Relaxed structures from a DFT study of a regular Si-O bond near the interface of SiO2 on Si0.75Ge0.25(001) strained to Si

They can include metastable forms and reference structures, such as a clean host or a free molecule. Learned potentials proposed many of the starting structures, and made any amorphous part.

A reaction's end (Ge20H8O70Si113), relaxed in HSE06:
211
Lattice="10.8886 0 0 0 10.8886 0 0.5327 0.1803 30.2467" pbc="T T T"
O 2.824 8.194 0.168
O 8.325 2.716 0.268
Si 4.423 4.124 0.647
Si 1.67 7.099 0.61
Si 3.942 9.317 0.643
Si 1.294 1.276 0.715
Si 7.254 1.569 0.777
Si 7.468 7.385 0.776
Si 9.161 9.113 0.757
Si 9.446 3.778 0.851
Si 2.829 5.42 1.856
Si 5.59 8.205 1.95
Si 2.825 0.033 1.98
Si 8.328 5.528 1.977
Si 0.105 8.202 1.974
Si 5.687 2.77 2.064
Si 8.297 10.853 2.102
Si 0.051 2.599 2.18
Si 4.212 1.406 3.325
Si 1.508 4.069 3.313
Si 4.21 6.782 3.266
Si 7.003 4.157 3.399
Si 9.704 6.81 3.378
Si 1.473 9.552 3.351
Si 6.857 9.554 3.409
Si 9.613 1.281 3.526
Si 2.877 2.762 4.708
Ge 5.537 5.449 4.745
Si 2.872 8.175 4.655
Si 8.299 8.191 4.707
Si 8.311 2.764 4.776
Ge 0.144 5.41 4.753
Ge 0.124 10.82 4.844
Ge 5.506 10.915 4.785
Ge 1.518 1.401 6.148
Ge 1.533 6.837 6.125
Ge 6.944 6.847 6.143
Si 4.151 9.507 6.137
Ge 6.923 1.421 6.166
Si 4.19 4.08 6.151
Si 9.66 4.065 6.173
Si 9.605 9.478 6.19
Si 11.007 2.731 7.548
Si 5.54 2.762 7.548
Si 2.868 5.448 7.527
Si 8.302 5.434 7.515
Si 5.537 8.201 7.519
Si 10.998 8.153 7.528
Si 2.84 10.877 7.528
Si 8.283 10.896 7.527
Si 4.174 1.387 8.869
Si 9.624 1.375 8.897
Si 1.51 4.075 8.873
Si 6.944 4.09 8.889
Si 4.194 6.837 8.893
Si 9.643 6.793 8.88
Si 1.471 9.517 8.878
Si 6.906 9.553 8.873
Si 8.284 8.188 10.191
Si 2.86 2.744 10.257
Si 8.291 2.748 10.275
Ge 5.562 5.45 10.271
Ge 11.01 5.405 10.26
Si 2.841 8.2 10.263
Ge 5.511 10.91 10.265
Ge 10.975 10.863 10.274
Si 9.584 9.478 11.634
Ge 1.502 1.372 11.661
Ge 6.88 1.421 11.689
Si 4.191 4.085 11.665
Si 9.663 4.053 11.679
Ge 1.501 6.806 11.675
Ge 6.951 6.877 11.658
Si 4.147 9.562 11.677
Si 8.354 5.487 12.99
Si 10.922 8.12 13.01
Si 5.529 8.242 13.015
Si 8.214 10.826 12.974
Si 11.015 2.697 13.06
Si 5.498 2.79 13.115
Si 2.904 5.447 13.063
Si 2.803 10.879 13.103
Si 9.576 1.263 14.281
Si 6.968 4.219 14.329
Si 1.543 4.064 14.383
Si 4.228 6.906 14.406
Si 1.373 9.443 14.357
Si 6.873 9.542 14.428
Si 4.12 1.401 14.482
Si 9.618 6.81 14.474
Si 8.323 2.784 15.535
Si 10.826 10.719 15.68
Ge 11.081 5.432 15.785
Ge 5.828 5.744 15.767
Si 2.748 8.165 15.766
Si 8.247 8.218 15.807
Ge 5.51 10.934 15.833
Si 3.005 2.94 15.894
O 1.013 0.861 16.359
Si 7.113 1.423 16.941
Si 10.019 3.637 16.894
Si 4.308 4.524 16.957
Si 3.959 9.622 17.105
Si 1.849 6.472 17.159
Si 9.643 9.384 17.229
O 8.36 0.457 17.393
Si 0.759 2.048 17.424
O 2.267 2.662 17.386
O 3.154 5.562 17.396
Ge 6.946 7.149 17.509
O 10.727 8.235 17.743
H 3.059 10.55 17.845
H 9.528 3.995 18.233
H 8.305 0.136 18.314
O 6.651 2.107 18.344
O 4.997 4.096 18.363
Si 5.345 8.557 18.614
O 1.365 6.579 18.733
O 8.902 9.578 18.743
O 11.177 1.341 18.8
Si 6.259 3.464 19.113
Si 10.877 7.321 19.078
O 7.531 4.465 19.214
O 9.64 6.287 19.249
Si 8.039 6.003 19.403
H 9.292 9.194 19.527
O 5.92 9.857 19.465
O 4.742 7.545 19.767
Si 10.898 1.292 20.377
O 11.03 8.227 20.412
O 5.786 3.112 20.596
O 9.307 1.191 20.736
O 0.693 10.809 20.931
O 4.64 0.784 21.035
O 0.615 2.632 21
O 7.771 6.359 20.979
Si 5.628 10.404 20.963
O 3.216 2.942 21.276
Si 4.567 7.67 21.374
Si 4.685 2.339 21.475
Si 10.948 9.429 21.491
O 7.036 10.878 21.579
O 1.585 4.967 21.712
O 3.052 7.251 21.748
O 9.357 9.674 21.732
Si 8.595 0.217 21.831
O 4.922 9.2 21.79
Si 1.764 3.349 21.864
O 5.545 6.693 22.197
Si 7.038 6.129 22.409
Si 2.36 6.068 22.603
O 6.992 4.568 22.855
O 0.78 9.076 22.871
O 5.21 2.535 22.993
O 8.788 0.839 23.297
O 1.534 2.821 23.367
O 3.51 5.239 23.374
O 7.738 6.97 23.604
O 1.386 6.702 23.719
Si 6.226 3.496 23.808
H 1.995 3.232 24.103
Si 0.681 8.088 24.144
O 10.042 7.782 24.489
O 7.259 2.544 24.596
Si 8.12 1.184 24.72
O 5.374 4.329 24.906
Si 3.962 5.099 24.908
Si 8.609 7.241 24.939
O 7.189 10.815 25.178
O 1.387 8.765 25.407
O 2.78 4.205 25.572
O 4.1 6.557 25.567
O 9.342 1.453 25.737
O 8.766 5.843 25.752
O 7.968 8.384 25.899
O 5.449 8.832 25.977
H 2.878 10.658 26.146
Si 6.89 9.565 26.172
O 0.77 2.707 26.405
Si 2.151 9.482 26.637
Si 4.544 7.663 26.66
Si 10.163 2.25 26.869
Si 2.045 3.579 26.868
O 9.359 3.624 27.206
Si 8.98 5.204 27.224
O 3.217 8.392 27.235
O 3.12 2.633 27.605
O 5.293 4.167 27.667
O 1.071 9.961 27.745
O 6.925 10.193 27.67
O 1.628 4.798 27.827
O 5.38 6.848 27.793
O 10.185 6.034 27.945
O 5.374 1.462 27.992
O 7.599 5.387 28.035
O 10.346 1.196 28.091
Si 4.576 2.837 28.27
Si 6.023 5.461 28.34
Si 6.156 0.247 28.738
Si 0.583 5.54 28.805
Si 11.031 10.78 28.786
O 9.935 9.767 29.428
O 1.386 6.736 29.53
H 7.722 7.327 29.589
O 5.106 10.212 29.555
O 7.221 0.949 29.718
O 4.428 3.141 29.852
O 10.918 4.466 29.866
O 5.789 5.37 29.946
H 2.384 2.425 30.019
O 1 0.365 30.062
